Relaxed crystal structures

Pd7Te (Fm-3m), relaxed in PBEsol:
{"group": "Fm-3m", "cell": {"a": 7.878}, "sites": [["Pd", "4a", 0, 0, 0], ["Pd", "24d", 0, 0.25, 0.25], ["Te", "4b", 0.5, 0.5, 0.5]]}
